Crystal record: ZrMnGaC (P-6m2)

This crystal was built from TiMnGaC (P-6m2; itself a constructed crystal) by replacing Ti by Zr.

Method
The geometry is from PBEsol (VASP, 520 eV cutoff) under symmetry constraints. Values from the machine-learned potential MACE-MPA-0 follow a separate relaxation.

Computing times, on virtual CPUs of a shared Intel Xeon server
Method | k-points | One run
PBEsol (VASP) | 15×15×3 | not given
r2SCAN (GPAW) | 15×15×3 | 3.9 min on 8 CPUs
TM (VASP) | 15×15×3 | not given
MACE-MPA-0 | n/a | under 1 s on 1 CPU
PBEsol+DMFT (w2dynamics) | 16×16×4 | not given
One run is the wall time to compute the 8-atom cell from scratch, at fixed geometry with those k-points, plus any analysis of its bands, orbitals and charges, which differs between methods. DMFT's k-points and times are for primitive cells, which can have fewer atoms, and one run covers its bands and all the iterations of its loop.

The formation energy's elemental references include diamond-cubic C and antiferromagnetic fcc Mn. The anisotropy is the energy with the spins across an axis, as a mean over such directions, less that with them along it. Here that axis is the crystal's main axis of symmetry. It is the spin-orbit part alone, with no dipolar or shape energy, for a perfectly ordered crystal at 0 K, from the magnetic force theorem on a finer k-mesh than the one listed (in the first method, 24×24×5). In tests on 17 metals, PBEsol gave the measured sign for 16, but came within a factor of two for only 10. The spins were started parallel, and another order may lie lower.

Structure
{"space_group": "P-6m2 (No. 187)", "abc_angstrom": [3.111, 3.111, 12.878], "angles": [90, 90, 120], "sites": [["C", "2h", 0.3333, 0.6667, 0.2119], ["Zr", "2i", 0.6667, 0.3333, 0.3192], ["Mn", "2g", 0, 0, 0.1492], ["Ga", "1e", 0.6667, 0.3333, 0], ["Ga", "1b", 0, 0, 0.5]]}

Properties
Property | Method and value
Formation energy (eV/atom) | PBEsol gives −0.402, MACE-MPA-0 gives −0.359
Spin moment per atom (μB) | PBEsol gives 0.32
Volume per atom (Å³) | PBEsol gives 13.49, MACE-MPA-0 gives 13.87
Magnetocrystalline anisotropy (positive for an easy axis), in meV/atom | PBEsol gives −0.065

It has no band gap in PBEsol, and the states at the Fermi level are mainly Mn d and Zr d. Dynamical mean-field theory (PBEsol+DMFT in w2dynamics; U = 6 eV and J = 0.76 eV on Mn d) describes the paramagnet at 600 K. Such results depend on U and J. The paramagnet is a metal whose quasiparticles are damped, so its mass enhancement is rough. It has a mass enhancement of 1.9 and unscreened d moments of up to 1.0 μB.

Stability
At 0 K, MACE-MPA-0 finds no imaginary vibration in a supercell of 32 atoms.